Relaxed surfaces of GaCu3Ta2Os2Ir4S16 (I-42m)

Miller indices refer to the conventional cell with roughly a = 9.9 Å, c = 19.6 Å. A slab's termination, or an adsorbate's site, needn't be the most stable one. Unless it was free, the lattice is the bulk crystal's, which may come from another functional.

A (001) slab (12 Cu, 4 Ga, 16 Ir, 8 Os, 64 S and 8 Ta atoms), relaxed in r2SCAN with the first 58 atoms held:
112
Lattice="9.9223 0 0 0 9.9223 0 0 0 34.7807" pbc="T T F"
Cu 7.399 2.523 12.493
Cu 2.523 7.399 12.493
S 3.59 3.59 13.495
S 6.332 6.332 13.495
Ir 3.713 1.212 13.687
Ir 1.212 3.713 13.687
Ir 8.71 6.21 13.687
Ir 6.21 8.71 13.687
S 6.069 1.152 13.82
S 1.363 1.363 13.763
S 8.771 3.854 13.82
S 1.152 6.069 13.82
S 8.56 8.56 13.763
S 3.854 8.771 13.82
Ga 0 0 14.942
Ga 4.961 4.961 14.942
S 3.854 1.152 16.063
S 8.56 1.363 16.12
S 1.152 3.854 16.063
S 8.771 6.069 16.063
S 1.363 8.56 16.12
S 6.069 8.771 16.063
Ir 6.21 1.212 16.197
Ir 8.71 3.713 16.197
Ir 1.212 6.21 16.197
Ir 3.713 8.71 16.197
S 6.332 3.59 16.388
S 3.59 6.332 16.388
Cu 2.523 2.523 17.39
Cu 7.399 7.399 17.39
Ta 8.399 1.524 18.517
Ta 1.524 8.399 18.517
S 1.147 1.147 18.618
S 6.058 1.347 18.596
S 8.575 3.864 18.596
S 1.347 6.058 18.596
S 3.864 8.575 18.596
S 8.776 8.776 18.618
Os 6.259 3.663 18.777
Os 3.663 6.259 18.777
S 3.825 3.825 18.859
S 6.097 6.097 18.859
Cu 4.961 0 19.912
Cu 0 4.961 19.912
S 8.786 1.136 20.965
Os 1.298 1.298 21.046
Os 8.624 8.624 21.046
S 1.136 8.786 20.965
S 3.614 1.097 21.228
S 1.097 3.614 21.228
S 6.108 3.815 21.206
S 3.815 6.108 21.206
S 8.825 6.308 21.228
S 6.308 8.825 21.228
Ta 3.438 3.438 21.306
Ta 6.485 6.485 21.306
Cu 7.485 2.438 22.433
Cu 2.438 7.485 22.433
S 4.013 4.013 8.362
S 8.883 8.883 8.495
S 6.265 1.411 8.587
S 8.689 3.656 8.636
S 6.219 6.219 8.623
S 1.411 6.265 8.587
S 3.656 8.689 8.636
Cu 2.561 2.561 8.851
S 1.058 1.058 9.023
Os 8.574 1.302 9.053
Ta 6.399 3.769 9.127
Ta 3.769 6.399 9.127
Os 1.302 8.574 9.053
Cu 9.888 5.106 9.901
Cu 5.106 9.888 9.901
Ta 8.905 8.905 10.812
Os 6.172 6.172 11.019
Os 3.661 3.661 11.092
S 3.95 1.297 11.276
S 8.886 1.359 11.305
S 1.297 3.95 11.276
S 8.586 6.397 11.25
S 6.397 8.586 11.25
S 1.359 8.886 11.305
Ta 1.623 1.623 11.393
S 6.043 3.839 11.392
S 3.839 6.043 11.392
S 1.394 1.394 23.43
S 8.537 8.537 23.437
Ir 3.779 1.279 23.601
Ir 1.279 3.779 23.601
Ir 8.671 6.143 23.599
Ir 6.143 8.671 23.599
S 6.11 1.101 23.749
S 3.657 3.657 23.71
S 8.849 3.807 23.749
S 1.101 6.11 23.749
S 6.274 6.274 23.711
S 3.807 8.849 23.749
Ga 0.014 0.014 24.847
Ga 4.956 4.956 25.236
S 3.85 1.144 25.998
Ir 6.212 1.254 26.016
Ir 8.723 3.678 26.017
S 1.144 3.85 25.998
S 8.875 6.002 25.985
Ir 1.254 6.212 26.016
Ir 3.678 8.723 26.017
S 6.002 8.875 25.985
S 8.586 1.34 26.226
S 1.34 8.586 26.226
S 6.376 3.566 26.368
S 3.566 6.376 26.368
Cu 7.453 7.453 26.534

A (100) slab (18 Cu, 6 Ga, 24 Ir, 12 Os, 96 S and 12 Ta atoms), relaxed in r2SCAN with the first 60 atoms held:
168
Lattice="9.9223 0 0 0 19.8807 0 0 0 29.6977" pbc="T T F"
Cu 2.438 2.449 12.325
Cu 7.485 17.432 12.325
Cu 7.399 7.492 12.411
Cu 2.523 12.389 12.411
Ta 6.485 3.576 13.325
Ta 3.438 16.305 13.325
S 6.324 1.179 13.486
S 8.825 3.654 13.502
S 3.59 8.494 13.478
S 6.332 11.387 13.478
S 1.097 16.226 13.502
S 3.599 18.702 13.486
Ir 8.674 1.255 13.636
Os 3.663 6.105 13.551
Ir 1.212 8.686 13.6
Ir 8.71 11.195 13.6
Os 6.259 13.776 13.551
Ir 1.249 18.626 13.636
S 1.107 1.122 13.697
S 3.815 3.676 13.702
S 6.097 6.023 13.713
S 8.771 8.819 13.741
S 1.152 11.062 13.741
S 3.825 13.857 13.713
S 6.108 16.205 13.702
S 8.815 18.759 13.697
S 1.347 6.286 13.752
S 8.575 13.595 13.752
Ga 4.961 0 14.849
Cu 0 4.97 14.849
Ga 4.961 9.94 14.849
Cu 0 14.911 14.849
S 8.575 6.286 15.946
S 1.347 13.595 15.946
S 8.815 1.122 16.001
S 6.108 3.676 15.995
S 3.825 6.023 15.985
S 1.152 8.819 15.956
S 8.771 11.062 15.956
S 6.097 13.857 15.985
S 3.815 16.205 15.995
S 1.107 18.759 16.001
Ir 1.249 1.255 16.061
Os 6.259 6.105 16.147
Ir 8.71 8.686 16.097
Ir 1.212 11.195 16.097
Os 3.663 13.776 16.147
Ir 8.674 18.626 16.061
S 3.599 1.179 16.212
S 1.097 3.654 16.196
S 6.332 8.494 16.22
S 3.59 11.387 16.22
S 8.825 16.226 16.196
S 6.324 18.702 16.212
Ta 3.438 3.576 16.372
Ta 6.485 16.305 16.372
Cu 2.523 7.492 17.287
Cu 7.399 12.389 17.287
Cu 7.485 2.449 17.372
Cu 2.438 17.432 17.372
Cu 7.349 2.446 8.07
Cu 2.574 17.435 8.07
S 8.662 8.469 8.44
S 1.26 11.412 8.44
S 1.296 1.506 8.532
S 3.495 3.617 8.502
S 6.614 6.317 8.524
S 3.309 13.564 8.524
S 6.428 16.264 8.502
S 8.626 18.375 8.532
Ir 6.291 8.682 8.731
S 3.93 8.834 8.715
S 5.993 11.047 8.715
Ir 3.631 11.199 8.731
S 5.972 1.055 8.784
Ir 3.637 1.326 8.757
S 8.812 3.74 8.79
Os 1.195 3.962 8.813
S 1.429 6.314 8.842
S 8.493 13.566 8.842
Os 8.727 15.918 8.813
S 1.11 16.141 8.79
Ir 6.285 18.555 8.757
S 3.95 18.825 8.784
Ta 8.986 6.026 9.165
Ta 0.936 13.854 9.165
Cu 5.056 4.934 9.471
Cu 4.867 14.946 9.471
Ga 0 9.94 9.564
Ga 0 0 9.801
S 3.795 1.093 11.017
S 6.247 3.697 10.976
S 6.083 8.841 10.959
S 3.84 11.039 10.959
S 3.676 16.184 10.976
S 6.128 18.788 11.017
S 1.134 3.94 11.093
Ir 3.749 8.687 11.097
Ir 6.173 11.194 11.097
S 8.788 15.941 11.093
Ir 6.143 1.27 11.16
S 8.529 1.438 11.25
Os 8.644 3.854 11.195
S 3.999 6.26 11.174
S 1.37 8.82 11.203
S 8.552 11.06 11.203
S 5.923 13.62 11.174
Os 1.278 16.027 11.195
S 1.394 18.443 11.25
Ir 3.779 18.611 11.16
Ta 1.684 6.46 11.44
Ta 8.239 13.421 11.44
S 8.918 6.214 11.454
S 1.004 13.667 11.454
S 1.004 6.214 18.244
S 8.918 13.667 18.244
Ta 8.239 6.46 18.258
Ta 1.684 13.421 18.258
S 1.394 1.438 18.448
S 8.529 18.443 18.448
Ir 3.779 1.27 18.537
Os 1.278 3.854 18.503
S 5.923 6.26 18.523
S 8.552 8.82 18.495
S 1.37 11.06 18.495
S 3.999 13.62 18.523
Os 8.644 16.027 18.503
Ir 6.143 18.611 18.537
S 8.788 3.94 18.605
Ir 6.173 8.687 18.601
Ir 3.749 11.194 18.601
S 1.134 15.941 18.605
S 6.128 1.093 18.68
S 3.676 3.697 18.722
S 3.84 8.841 18.739
S 6.083 11.039 18.739
S 6.247 16.184 18.722
S 3.795 18.788 18.68
Ga 0 0 19.897
Ga 0 9.94 20.134
Cu 4.867 4.934 20.227
Cu 5.056 14.946 20.227
Ta 0.936 6.026 20.533
Ta 8.986 13.854 20.533
S 3.95 1.055 20.914
Ir 6.285 1.326 20.94
S 1.11 3.74 20.908
Os 8.727 3.962 20.885
S 8.493 6.314 20.855
S 1.429 13.566 20.855
Os 1.195 15.918 20.885
S 8.812 16.141 20.908
Ir 3.637 18.555 20.94
S 5.972 18.825 20.914
Ir 3.631 8.682 20.967
S 5.993 8.834 20.983
S 3.93 11.047 20.983
Ir 6.291 11.199 20.967
S 8.626 1.506 21.166
S 6.428 3.617 21.196
S 3.309 6.317 21.173
S 6.614 13.564 21.173
S 3.495 16.264 21.196
S 1.296 18.375 21.166
S 1.26 8.469 21.258
S 8.662 11.412 21.258
Cu 2.574 2.446 21.627
Cu 7.349 17.435 21.627

A (001) slab (12 Cu, 4 Ga, 16 Ir, 8 Os, 64 S and 8 Ta atoms), relaxed in r2SCAN with the first 56 atoms held:
112
Lattice="9.9223 0 0 0 9.9223 0 0 0 33.7788" pbc="T T F"
Cu 7.399 2.523 12.493
Cu 2.523 7.399 12.493
S 3.59 3.59 13.495
S 6.332 6.332 13.495
Ir 3.713 1.212 13.687
Ir 1.212 3.713 13.687
Ir 8.71 6.21 13.687
Ir 6.21 8.71 13.687
S 6.069 1.152 13.82
S 1.363 1.363 13.763
S 8.771 3.854 13.82
S 1.152 6.069 13.82
S 8.56 8.56 13.763
S 3.854 8.771 13.82
Ga 0 0 14.942
Ga 4.961 4.961 14.942
S 3.854 1.152 16.063
S 8.56 1.363 16.12
S 1.152 3.854 16.063
S 8.771 6.069 16.063
S 1.363 8.56 16.12
S 6.069 8.771 16.063
Ir 6.21 1.212 16.197
Ir 8.71 3.713 16.197
Ir 1.212 6.21 16.197
Ir 3.713 8.71 16.197
S 6.332 3.59 16.388
S 3.59 6.332 16.388
Cu 2.523 2.523 17.39
Cu 7.399 7.399 17.39
Ta 8.399 1.524 18.517
Ta 1.524 8.399 18.517
S 1.147 1.147 18.618
S 6.058 1.347 18.596
S 8.575 3.864 18.596
S 1.347 6.058 18.596
S 3.864 8.575 18.596
S 8.776 8.776 18.618
Os 6.259 3.663 18.777
Os 3.663 6.259 18.777
S 3.825 3.825 18.859
S 6.097 6.097 18.859
Cu 4.961 0 19.912
Cu 0 4.961 19.912
S 8.786 1.136 20.965
Os 1.298 1.298 21.046
Os 8.624 8.624 21.046
S 1.136 8.786 20.965
S 3.614 1.097 21.228
S 1.097 3.614 21.228
S 6.108 3.815 21.206
S 3.815 6.108 21.206
S 8.825 6.308 21.228
S 6.308 8.825 21.228
Ta 3.438 3.438 21.306
Ta 6.485 6.485 21.306
S 3.935 3.935 8.381
S 5.988 5.988 8.381
S 6.228 1.284 8.527
S 8.638 3.694 8.527
S 1.284 6.228 8.527
S 3.694 8.638 8.527
S 1.005 1.005 8.925
Cu 2.497 2.497 8.88
Cu 7.425 7.425 8.88
S 8.917 8.917 8.925
Os 8.499 1.423 8.999
Os 1.423 8.499 8.999
Ta 6.356 3.566 9.058
Ta 3.566 6.356 9.058
Cu 4.961 0 9.842
Cu 0 4.961 9.842
Os 3.673 3.673 11.046
Os 6.25 6.25 11.046
S 8.768 1.154 11.284
S 3.854 1.302 11.277
Ta 1.493 1.493 11.3
S 1.302 3.854 11.277
S 6.067 3.855 11.334
S 3.855 6.067 11.334
S 8.62 6.069 11.277
Ta 8.429 8.429 11.3
S 6.069 8.62 11.277
S 1.154 8.768 11.284
Cu 7.49 2.432 22.443
Cu 2.432 7.49 22.443
S 1.389 1.389 23.434
S 8.533 8.533 23.434
Ir 3.778 1.279 23.586
Ir 1.279 3.778 23.586
Ir 8.644 6.145 23.586
Ir 6.145 8.644 23.586
S 6.111 1.078 23.744
S 3.66 3.66 23.708
S 8.845 3.811 23.744
S 1.078 6.111 23.744
S 6.262 6.262 23.708
S 3.811 8.845 23.744
Ga 0 0 24.887
Ga 4.961 4.961 25.289
S 3.872 1.114 25.971
Ir 6.22 1.216 25.99
Ir 8.706 3.702 25.99
S 1.114 3.872 25.971
S 8.809 6.05 25.971
Ir 1.216 6.22 25.99
Ir 3.702 8.706 25.99
S 6.05 8.809 25.971
S 8.584 1.338 26.225
S 1.338 8.584 26.225
S 6.372 3.551 26.379
S 3.551 6.372 26.379

A (101) slab (12 Cu, 4 Ga, 16 Ir, 8 Os, 64 S and 8 Ta atoms), relaxed in r2SCAN with the first 56 atoms held:
112
Lattice="9.9223 0 0 -4.9611 11.1096 0 0 0 32.3094" pbc="T T F"
Cu 0 2.232 11.889
S 3.59 5.997 12.236
S 6.108 0.561 12.337
Ir 1.212 6.114 12.431
S 1.097 0.453 12.507
Ta 3.438 0.303 12.629
S -1.152 6.17 12.617
Cu 2.523 9.958 13.021
S 3.825 2.667 13.376
S 8.575 2.919 13.458
S -3.59 8.585 13.528
Os 6.259 2.667 13.557
S 1.152 8.177 13.619
Ir -1.212 8.359 13.552
Ga 4.961 6.679 14.108
S 1.152 5.18 14.598
S 6.332 4.772 14.689
Ir -1.212 4.998 14.665
Os -3.663 10.69 14.66
S -1.347 10.438 14.759
S 3.825 10.691 14.841
Cu 2.523 3.399 15.196
Ta 8.399 1.944 15.588
S -1.152 7.188 15.6
S 6.058 1.795 15.71
Ir 1.212 7.244 15.786
S 1.147 1.686 15.88
S 3.59 7.361 15.981
Cu 4.961 0.016 16.328
S 1.347 9.459 16.722
S -1.363 4.017 16.802
Ir 6.21 3.882 16.902
S -3.825 9.676 16.874
S 3.854 3.974 17.016
Os 3.663 9.531 16.983
Cu -2.523 7.781 17.383
S 8.776 0.662 17.932
S 1.363 6.126 17.855
S 6.069 5.981 18.018
Ir 3.713 6.127 18.023
S 3.864 0.592 18.121
Ta 1.524 0.584 18.314
Ga 0 4.463 18.547
Ta 1.524 8.343 18.781
S 3.864 8.334 18.974
Ir 3.713 2.799 19.072
S 6.069 2.945 19.077
S 1.363 2.8 19.24
S -1.147 8.264 19.163
Cu 7.399 1.145 19.712
S 3.854 4.953 20.079
Os -1.298 10.505 20.112
Ir 6.21 5.045 20.193
S 1.136 10.36 20.221
S -1.363 4.909 20.293
S -3.614 10.578 20.373
S 6.546 2.821 7.745
S -1.418 8.309 7.708
S 1.082 2.844 7.926
Ir -3.615 8.514 8.201
S 3.915 8.523 8.158
Os -1.185 2.966 8.52
S 1.257 10.52 8.716
Cu 2.144 1.218 8.977
Cu 5.182 3.872 9.036
S 3.499 5.21 9.093
S -1.2 5.137 9.186
S -4.015 10.485 9.197
Ir 3.548 10.647 9.221
Ga -0.086 8.762 9.42
Ta 1.111 4.62 9.478
Ta 6.433 1.554 9.775
S 8.707 1.604 10.246
S 1.343 7.073 10.211
Ir 3.717 7.315 10.212
S 6.025 7.437 10.175
S 3.835 1.588 10.326
Cu 7.304 5.615 10.91
Os 3.67 3.822 11.245
S 3.827 9.404 11.235
Ir -3.749 9.499 11.331
S 6.086 3.671 11.353
S -1.348 9.352 11.368
S 1.387 3.877 11.639
Cu 5.074 8.766 20.776
S 3.584 1.583 21.098
S 1.382 7.246 21.196
Ir 1.183 1.667 21.275
S 6.394 7.091 21.372
S 8.763 1.756 21.494
Ta -0.95 7.579 21.494
Cu 2.458 5.335 21.779
S 3.569 9.64 22.204
Ir -1.209 3.89 22.437
S 6.342 4.136 22.416
Os 1.234 9.303 22.435
S 1.09 3.697 22.483
S -1.124 9.691 22.458
Ga 5.013 2.146 23.002
S 1.049 0.727 23.438
S -1.379 6.13 23.422
Ir 8.677 0.589 23.451
S 3.786 5.905 23.472
Os 6.048 6.326 23.482
S 6.354 0.342 23.59
Cu -2.879 9.929 23.822
Ta 3.68 8.132 23.969
Ir 1.467 2.676 24.443
S -0.976 2.702 24.516
S 1.538 8.381 24.719
S 3.704 2.649 24.768
S 5.93 8.305 24.788

A (112) slab (12 Cu, 4 Ga, 16 Ir, 8 Os, 64 S and 8 Ta atoms), relaxed in r2SCAN with the first 47 atoms held:
112
Lattice="12.167 0 0 0 14.0322 0 0 0 26.0627" pbc="T T F"
S 8.269 0 10.928
S 11.079 1.911 10.937
S 4.921 5.409 10.923
S 2.068 7.016 10.894
S 4.921 8.623 10.923
S 11.079 12.122 10.937
S 2.273 0 11.021
S 1.959 3.331 11.012
S 8.306 3.539 10.974
S 11.043 5.106 10.988
S 11.043 8.927 10.988
S 8.306 10.493 10.974
S 1.959 10.701 11.012
S 5.118 1.621 11.062
S 5.118 12.411 11.062
Cu 0.013 0 11.679
Cu 6.121 3.569 11.77
Cu 12.11 7.016 11.778
Cu 6.121 10.464 11.77
Ir 10.166 3.482 12.461
Os 3.929 7.016 12.47
Ir 10.166 10.55 12.461
Ta 3.957 0 12.881
Ga 8.121 0 13.182
Cu 2.038 3.508 13.182
Ga 8.121 7.016 13.182
Cu 2.038 10.524 13.182
S 12.133 3.685 13.835
S 3.215 5.236 13.796
S 3.215 8.796 13.796
S 12.133 10.347 13.835
S 9.084 1.927 13.862
S 5.821 7.016 13.932
S 9.084 12.105 13.862
S 12.059 0 13.977
S 9.303 5.077 14.016
S 9.303 8.955 14.016
S 6.047 0 14.077
S 3.011 1.78 14.085
S 6.103 3.539 14.096
S 0.081 7.016 14.128
S 6.103 10.493 14.096
S 3.011 12.252 14.085
Ta 2.397 7.016 15.092
Os 2 0 15.203
Ta 11.042 2.155 15.244
Ta 11.042 11.878 15.244
S 7.299 1.72 8.033
S 3.943 3.369 8.001
S 3.943 10.663 8.001
S 7.299 12.313 8.033
S 0.955 5.138 8.06
S 0.955 8.894 8.06
Cu 6.083 3.489 8.187
Cu 6.083 10.544 8.187
S 10.061 0 8.295
S 1.159 1.869 8.332
S 3.954 7.016 8.346
S 10.015 7.016 8.332
S 1.159 12.163 8.332
S 4.157 0 8.411
S 10.151 3.502 8.392
S 7.118 5.358 8.382
S 7.118 8.675 8.382
S 10.151 10.53 8.392
Ga 0.067 0 8.875
Ga 0.02 7.016 8.878
Ta 6.417 0 9.349
Os 6.025 7.016 9.429
Ta 2.904 4.837 9.474
Ta 2.904 9.195 9.474
Ir 9.124 1.747 9.612
Os 3.172 1.867 9.648
Ir 0.049 3.538 9.605
Ir 9.106 5.245 9.605
Ir 9.106 8.787 9.605
Ir 0.049 10.494 9.605
Os 3.172 12.165 9.648
Ir 9.124 12.285 9.612
S 8.068 7.016 10.837
Ir 5.068 1.752 15.299
Ir 5.068 12.281 15.299
Ir 8.131 3.486 15.383
Os 11.247 5.203 15.412
Ir 5.02 5.263 15.355
Ir 5.02 8.769 15.355
Os 11.247 8.829 15.412
Ir 8.131 10.546 15.383
S 4.013 0 16.532
S 9.875 0 16.516
S 10.127 7.016 16.511
S 1.021 1.793 16.562
S 1.18 5.191 16.607
S 1.18 8.842 16.607
S 1.021 12.239 16.562
S 6.949 1.935 16.742
S 4.33 3.48 16.715
S 7.001 5.125 16.656
S 7.001 8.907 16.656
S 4.33 10.552 16.715
S 6.949 12.097 16.742
S 10.086 3.629 16.844
S 4.128 7.016 16.761
S 10.086 10.403 16.844
Cu 7.983 7.016 16.943
Os 12.001 0 17.01
Cu 7.823 0 17.191
Cu 2.261 3.401 17.261
Cu 2.261 10.631 17.261
Ta 0.055 7.016 17.405
Ir 6.113 3.562 18.052
Ir 6.113 10.471 18.052
